Relaxed structures from a DFT study of Ruddlesden-Popper Sr2TiO4 with 1 Ca for Sr in 4 formula units; stress-free

They can include metastable forms, forms that only their symmetry keeps from distorting, and reference structures, such as a clean host or a free molecule. Many lattices were held, and may come from another functional. Learned potentials proposed many of the starting structures, and made any amorphous part.

A crystal, started in the Ruddlesden–Popper n = 1 structure (CaSr7Ti4O16), relaxed in PBEsol with the lattice free:
{"group": "Cm", "cell": {"a": 7.743, "b": 7.736, "c": 12.4, "beta": 90.12}, "sites": [["Ca", "2a", 0.4878, 0.5, 0.1428], ["O", "2a", 0.0043, 0.5, 0.3393], ["O", "2a", 0.0058, 0, 0.6559], ["O", "2a", 0.0156, 0, 0.3331], ["O", "2a", 0.0161, 0.5, 0.657], ["O", "2a", 0.2548, 0, 0.0108], ["O", "2a", 0.2599, 0, 0.5], ["O", "2a", 0.2606, 0.5, 0.494], ["O", "2a", 0.2641, 0.5, 0.9928], ["O", "4b", 0.01, 0.2496, 0.497], ["O", "4b", 0.0121, 0.2517, 0.0012], ["O", "4b", 0.2638, 0.2391, 0.8411], ["O", "4b", 0.2722, 0.272, 0.1582], ["Sr", "2a", 0.0072, 0.5, 0.8544], ["Sr", "2a", 0.0117, 0.5, 0.1447], ["Sr", "2a", 0.0117, 0, 0.8546], ["Sr", "4b", 0.2598, 0.2489, 0.3515], ["Sr", "4b", 0.2607, 0.2506, 0.6435], ["Ti", "2a", 0.0102, 0, 0.4965], ["Ti", "2a", 0.0103, 0.5, 0.4973], ["Ti", "4b", 0.2573, 0.2497, 0.0012]]}

A crystal, started in the Ruddlesden–Popper n = 1 structure (CaSr7Ti4O16), relaxed in r2SCAN+rVV10 with the lattice free:
{"group": "Cm", "cell": {"a": 7.743, "b": 7.739, "c": 12.466, "beta": 90.09}, "sites": [["Ca", "2a", 0.4931, 0.5, 0.1426], ["O", "2a", 0.007, 0.5, 0.3398], ["O", "2a", 0.0081, 0, 0.6555], ["O", "2a", 0.0133, 0, 0.3331], ["O", "2a", 0.0135, 0.5, 0.6566], ["O", "2a", 0.2567, 0, 0.0078], ["O", "2a", 0.2598, 0, 0.4986], ["O", "2a", 0.2607, 0.5, 0.4954], ["O", "2a", 0.2631, 0.5, 0.9957], ["O", "4b", 0.0101, 0.2496, 0.497], ["O", "4b", 0.0119, 0.25, 0.0014], ["O", "4b", 0.2628, 0.2432, 0.8414], ["O", "4b", 0.2696, 0.2658, 0.1579], ["Sr", "2a", 0.0086, 0.5, 0.8541], ["Sr", "2a", 0.0108, 0.5, 0.1451], ["Sr", "2a", 0.0108, 0, 0.8543], ["Sr", "4b", 0.2598, 0.2495, 0.3513], ["Sr", "4b", 0.2605, 0.2501, 0.6438], ["Ti", "2a", 0.0102, 0, 0.4966], ["Ti", "2a", 0.0102, 0.5, 0.4972], ["Ti", "4b", 0.2581, 0.2498, 0.0013]]}

A crystal, started in the Ruddlesden–Popper n = 1 structure (CaSr7Ti4O16), relaxed in LDA with the lattice free:
{"group": "Cm", "cell": {"a": 7.666, "b": 7.661, "c": 12.278, "beta": 90.12}, "sites": [["Ca", "2a", 0.4884, 0.5, 0.1425], ["O", "2a", 0.0042, 0.5, 0.3389], ["O", "2a", 0.0057, 0, 0.6562], ["O", "2a", 0.016, 0, 0.3325], ["O", "2a", 0.0164, 0.5, 0.6574], ["O", "2a", 0.2528, 0, 0.0116], ["O", "2a", 0.26, 0, 0.5001], ["O", "2a", 0.2607, 0.5, 0.4938], ["O", "2a", 0.2641, 0.5, 0.9926], ["O", "4b", 0.0101, 0.2496, 0.497], ["O", "4b", 0.0114, 0.2525, 0.0012], ["O", "4b", 0.2635, 0.2386, 0.8408], ["O", "4b", 0.2724, 0.273, 0.1585], ["Sr", "2a", 0.0075, 0.5, 0.8544], ["Sr", "2a", 0.0118, 0.5, 0.1447], ["Sr", "2a", 0.0119, 0, 0.8546], ["Sr", "4b", 0.2599, 0.2489, 0.3515], ["Sr", "4b", 0.2607, 0.2506, 0.6435], ["Ti", "2a", 0.0104, 0, 0.4962], ["Ti", "2a", 0.0104, 0.5, 0.4973], ["Ti", "4b", 0.2577, 0.2497, 0.0013]]}
